Relaxed structures from a DFT study of one Rh atom on free-standing monolayer 1H-MoS2 with a vacancy of one Mo and three of its S neighbours (cut from the upper face)

They can include metastable forms and reference structures, such as a clean host or a free molecule. Learned potentials proposed many of the starting structures, and made any amorphous part.

A slab (Mo26RhS51, net moment 3 μB), relaxed in r2SCAN+rVV10:
78
Lattice="14.2758 8.2421 0 -14.2758 8.2421 0 0 0 17" pbc="T T F"
S -3.201 1.848 6.869
S 0.041 1.77 6.947
S -1.621 4.607 6.891
S 1.609 4.576 6.918
S 9.476 7.342 6.891
S -3.158 12.802 6.918
S -1.512 15.563 6.948
S -7.971 4.602 7.035
S -4.792 4.58 6.998
S 4.747 4.577 6.977
S 7.911 4.576 6.96
S -9.589 7.326 7.013
S -6.375 7.323 7.012
S -3.2 7.334 6.983
S -0.008 7.346 6.96
S 3.167 7.343 6.985
S 6.325 7.346 6.983
S -11.125 10.015 6.956
S -7.954 10.07 6.989
S -4.776 10.069 6.985
S -1.591 10.085 6.977
S 1.578 10.096 6.989
S 4.746 10.101 7.012
S 7.913 10.102 6.998
S 0.04 12.868 6.956
S 3.137 12.883 7.013
Mo 1.548 2.746 8.429
Mo -1.541 2.751 8.373
Mo 11.124 8.202 8.373
Mo -1.604 13.77 8.43
Mo -4.734 2.733 8.527
Mo 4.726 2.75 8.531
Mo -3.179 5.481 8.521
Mo -0.01 5.471 8.476
Mo 3.153 5.493 8.524
Mo 6.336 5.503 8.526
Mo 9.533 5.515 8.476
Mo -1.599 8.245 8.526
Mo 1.573 8.251 8.534
Mo 7.939 8.254 8.521
Mo -6.359 10.997 8.534
Mo -3.181 11.006 8.524
Mo -0.019 11.017 8.532
Rh -0.395 0.228 8.555
Mo -9.574 5.527 8.587
Mo -6.362 5.498 8.574
Mo -7.969 8.249 8.556
Mo -4.776 8.247 8.552
Mo -11.154 8.27 8.564
Mo 4.745 8.255 8.552
Mo 3.147 11.018 8.556
Mo 6.333 11.002 8.574
Mo 1.536 13.766 8.564
S -13.005 7.508 9.81
S -2.975 1.718 9.978
S -1.544 4.489 10.013
S 1.523 4.521 10.044
S 9.617 7.336 10.013
S -3.154 12.904 10.044
S 3.059 1.862 10.087
S -7.96 4.596 10.131
S -4.737 4.554 10.099
S 4.742 4.584 10.084
S 7.951 4.608 10.061
S -6.366 7.342 10.118
S -3.172 7.313 10.088
S -0.016 7.294 10.061
S 3.148 7.319 10.094
S 6.356 7.333 10.088
S -9.593 7.389 10.127
S -7.961 10.095 10.094
S -4.764 10.098 10.094
S -1.599 10.086 10.084
S 1.553 10.089 10.095
S 4.734 10.084 10.118
S 7.963 10.067 10.099
S -0.084 12.904 10.088
S 3.08 12.855 10.127

A slab (Mo26RhS51, net moment 3 μB), relaxed in r2SCAN+rVV10:
78
Lattice="14.2758 8.2421 0 -14.2758 8.2421 0 0 0 17" pbc="T T F"
S -3.181 1.848 6.865
S -1.594 4.565 6.896
S 1.624 4.553 6.914
S 9.536 7.356 6.895
S -3.122 12.817 6.914
S 0.067 1.719 6.952
S -7.951 4.601 7.022
S -4.766 4.579 6.98
S 4.772 4.562 6.965
S -9.586 7.323 7.027
S -6.352 7.323 6.995
S -3.166 7.325 6.965
S 0.018 7.326 6.952
S 3.193 7.328 6.969
S 6.358 7.337 6.964
S -11.108 9.999 6.962
S -7.925 10.063 6.977
S -4.74 10.071 6.969
S -1.556 10.087 6.965
S 1.608 10.09 6.977
S 4.768 10.098 6.995
S 7.937 10.097 6.98
S -6.326 12.822 6.951
S 0.072 12.879 6.961
S 3.151 12.898 7.027
S -1.445 15.584 6.952
Rh -14.021 8.106 8.254
Mo -1.567 2.708 8.376
Mo 1.579 2.73 8.441
Mo 11.157 8.262 8.376
Mo -1.565 13.767 8.44
Mo -4.719 2.736 8.518
Mo -3.148 5.478 8.509
Mo 0.015 5.452 8.472
Mo 3.18 5.478 8.512
Mo 6.365 5.498 8.511
Mo -4.744 8.242 8.532
Mo -1.57 8.239 8.511
Mo 1.6 8.24 8.519
Mo 4.775 8.245 8.532
Mo 7.968 8.246 8.508
Mo -9.519 10.975 8.525
Mo -6.327 10.995 8.519
Mo -3.145 11.008 8.511
Mo 0.021 11.015 8.524
Mo -4.705 13.761 8.471
Mo -9.541 5.519 8.59
Mo -6.337 5.497 8.556
Mo -11.154 8.23 8.594
Mo -7.938 8.249 8.551
Mo 3.173 11.008 8.551
Mo 6.357 10.998 8.556
Mo 1.582 13.803 8.594
S -3.01 1.749 10.004
S -1.535 4.476 10.007
S 1.557 4.515 10.037
S 7.982 4.607 10.048
S 0.01 7.285 10.049
S 9.643 7.35 10.006
S -3.122 12.894 10.037
S 3.102 1.844 10.082
S -7.923 4.585 10.122
S -4.716 4.561 10.082
S 4.772 4.575 10.068
S -6.33 7.338 10.101
S -3.143 7.31 10.072
S 3.179 7.31 10.074
S 6.383 7.326 10.072
S -12.82 7.413 10.06
S -9.54 7.373 10.135
S -7.922 10.092 10.085
S -4.731 10.092 10.074
S -1.567 10.081 10.068
S 1.584 10.074 10.085
S 4.765 10.071 10.101
S 7.978 10.062 10.081
S 3.131 12.833 10.134
S -0.037 12.892 10.081

A slab (Mo26RhS51, net moment 3 μB), relaxed in r2SCAN+rVV10:
78
Lattice="14.2758 8.2421 0 -14.2758 8.2421 0 0 0 17" pbc="T T F"
Rh -1.385 0.866 6.579
S -3.307 1.998 6.917
S 9.364 7.263 7.02
S -1.587 4.731 7.069
S -3.199 12.67 7.147
S -1.63 15.28 7.089
S -4.81 4.628 7.226
S 1.689 4.616 7.217
S 6.302 7.328 7.231
S 0.023 7.353 7.246
S -11.01 10.063 7.242
S 7.868 10.106 7.193
S -6.383 12.771 7.218
S 0.063 12.76 7.174
S -7.972 4.614 7.284
S 4.775 4.583 7.276
S -9.565 7.347 7.292
S -6.366 7.33 7.281
S -3.192 7.353 7.253
S 3.192 7.351 7.266
S -4.773 10.028 7.265
S -1.578 10.042 7.255
S -7.912 10.061 7.282
S 1.603 10.061 7.26
S 4.748 10.093 7.261
S 3.159 12.855 7.254
S 0.214 1.717 7.689
Mo -1.606 2.874 8.442
Mo 11.009 8.11 8.39
Mo -1.63 13.617 8.638
Mo 0.022 5.479 8.744
Mo 7.934 8.244 8.723
Mo 9.497 10.982 8.706
Mo -4.755 13.717 8.689
Mo 1.775 2.849 8.794
Mo -9.57 5.524 8.836
Mo -6.361 5.502 8.828
Mo -3.163 5.495 8.761
Mo 3.202 5.539 8.835
Mo 6.363 5.504 8.799
Mo -7.933 8.243 8.843
Mo -4.769 8.225 8.839
Mo -1.584 8.228 8.81
Mo 1.604 8.245 8.823
Mo -11.117 8.314 8.839
Mo 4.767 8.265 8.822
Mo -3.183 10.947 8.803
Mo -9.472 10.996 8.842
Mo -6.33 10.978 8.823
Mo 0.005 10.973 8.796
Mo 3.167 11.001 8.815
Mo 6.334 11.002 8.809
Mo 1.535 13.727 8.775
S 1.091 15.831 9.534
S 11.285 9.925 10
S -1.545 4.452 10.24
S 9.649 7.337 10.173
S -4.725 4.524 10.316
S 7.985 4.612 10.326
S 0.004 7.283 10.343
S 6.402 7.35 10.341
S 7.982 10.056 10.304
S -3.177 12.867 10.287
S -0.071 12.89 10.316
S 3.183 1.853 10.42
S 1.585 4.607 10.37
S 4.8 4.607 10.383
S -6.352 7.311 10.405
S -3.16 7.281 10.366
S -9.586 7.376 10.389
S 3.195 7.357 10.395
S -7.897 10.079 10.398
S -4.748 10.065 10.39
S -1.578 10.062 10.366
S 1.582 10.082 10.372
S 4.763 10.097 10.381
S 6.318 12.829 10.38
S 3.069 12.86 10.362

A slab (Mo26RhS51, net moment 1 μB), relaxed in r2SCAN+rVV10:
78
Lattice="14.2758 8.2421 0 -14.2758 8.2421 0 0 0 17" pbc="T T F"
S -3.198 1.847 6.866
S -1.611 4.563 6.896
S 1.607 4.553 6.914
S 9.518 7.356 6.895
S -3.14 12.815 6.912
S 0.051 1.718 6.952
S -7.968 4.6 7.022
S -4.783 4.577 6.98
S 4.754 4.561 6.964
S 7.932 4.579 6.951
S -9.604 7.322 7.027
S -6.37 7.321 6.995
S -3.184 7.324 6.965
S 0 7.325 6.951
S 3.175 7.327 6.969
S 6.34 7.337 6.964
S -11.125 9.998 6.961
S -7.943 10.061 6.977
S -4.758 10.07 6.969
S -1.573 10.086 6.964
S 1.59 10.09 6.977
S 4.75 10.098 6.995
S 7.92 10.096 6.98
S 0.055 12.877 6.96
S 3.133 12.899 7.027
S -1.463 15.582 6.95
Rh -14.041 8.107 8.253
Mo -1.583 2.706 8.377
Mo 1.562 2.731 8.441
Mo 11.14 8.26 8.376
Mo -1.584 13.767 8.438
Mo -4.736 2.734 8.518
Mo -3.166 5.476 8.509
Mo -0.002 5.452 8.472
Mo 3.162 5.477 8.511
Mo 6.347 5.497 8.511
Mo 9.553 5.518 8.47
Mo -4.761 8.241 8.532
Mo -1.587 8.238 8.512
Mo 1.582 8.239 8.519
Mo 4.757 8.245 8.532
Mo 7.95 8.245 8.508
Mo -9.536 10.974 8.524
Mo -6.344 10.994 8.518
Mo -3.163 11.007 8.511
Mo 0.003 11.014 8.524
Mo -9.559 5.519 8.59
Mo -6.354 5.495 8.556
Mo -11.172 8.228 8.594
Mo -7.955 8.248 8.551
Mo 3.155 11.008 8.55
Mo 6.339 10.997 8.556
Mo 1.563 13.804 8.593
S -3.027 1.747 10.004
S -1.552 4.474 10.007
S 1.54 4.515 10.037
S 7.964 4.606 10.048
S -0.007 7.284 10.049
S 9.625 7.348 10.006
S -3.139 12.894 10.036
S 3.085 1.843 10.081
S -7.94 4.584 10.123
S -4.733 4.559 10.082
S 4.754 4.574 10.068
S -6.348 7.337 10.101
S -3.161 7.309 10.072
S 3.162 7.309 10.074
S 6.365 7.325 10.071
S -12.839 7.413 10.059
S -9.557 7.372 10.134
S -7.94 10.091 10.085
S -4.749 10.091 10.074
S -1.585 10.08 10.068
S 1.566 10.073 10.085
S 4.747 10.071 10.101
S 7.96 10.061 10.081
S 3.112 12.833 10.134
S -0.056 12.893 10.08

A slab (Mo26RhS51, net moment 1 μB), relaxed in r2SCAN+rVV10:
78
Lattice="14.2758 8.2421 0 -14.2758 8.2421 0 0 0 17" pbc="T T F"
S -3.209 1.862 6.875
S 3.206 1.861 6.875
S -1.605 4.596 6.937
S 1.602 4.595 6.937
S -12.687 7.342 6.89
S -9.472 7.338 6.898
S 9.47 7.339 6.899
S 12.686 7.343 6.891
S -3.19 12.784 6.906
S -0.001 12.799 6.881
S 3.188 12.784 6.905
S -7.912 4.575 6.983
S -4.759 4.587 6.999
S 4.757 4.587 6.999
S 7.91 4.576 6.983
S -6.329 7.332 7.005
S -3.169 7.336 7.018
S -0.001 7.339 7.009
S 3.167 7.335 7.018
S 6.327 7.332 7.005
S -7.927 10.087 6.99
S -4.759 10.068 7.008
S -1.576 10.075 7.009
S 1.574 10.074 7.009
S 4.757 10.068 7.008
S 7.925 10.087 6.99
S -0.002 1.679 7.073
Mo -1.593 2.725 8.395
Mo 1.589 2.725 8.394
Mo -11.113 8.242 8.352
Mo 11.111 8.243 8.352
Mo -1.606 13.784 8.374
Mo 1.605 13.784 8.374
Rh 0 16.208 8.393
Mo -4.739 2.738 8.528
Mo 4.737 2.738 8.527
Mo -9.541 5.514 8.486
Mo -0.001 5.461 8.523
Mo 9.539 5.515 8.486
Mo -7.944 8.248 8.531
Mo 7.942 8.248 8.531
Mo -3.163 11.009 8.542
Mo -0.001 11.039 8.541
Mo 3.161 11.009 8.542
Mo -6.345 5.498 8.556
Mo -3.164 5.484 8.553
Mo 3.162 5.484 8.553
Mo 6.342 5.498 8.556
Mo -4.757 8.246 8.574
Mo -1.583 8.249 8.572
Mo 1.581 8.249 8.572
Mo 4.755 8.246 8.574
Mo -6.347 10.997 8.553
Mo 6.345 10.997 8.554
S -1.551 4.472 10.049
S 1.549 4.471 10.049
S -9.635 7.344 10.018
S 9.633 7.344 10.018
S -11.246 9.975 10.015
S 11.244 9.976 10.015
S -3.112 12.926 10.024
S 3.111 12.925 10.024
S 0 13.069 9.996
S -7.969 4.605 10.084
S -4.745 4.557 10.106
S 4.743 4.556 10.105
S 7.967 4.605 10.084
S -6.371 7.333 10.113
S -3.166 7.314 10.125
S -0.001 7.292 10.107
S 3.164 7.313 10.125
S 6.369 7.332 10.113
S -7.958 10.073 10.097
S -4.75 10.099 10.114
S -1.575 10.118 10.111
S 1.573 10.118 10.111
S 4.748 10.099 10.115
S 7.956 10.073 10.098
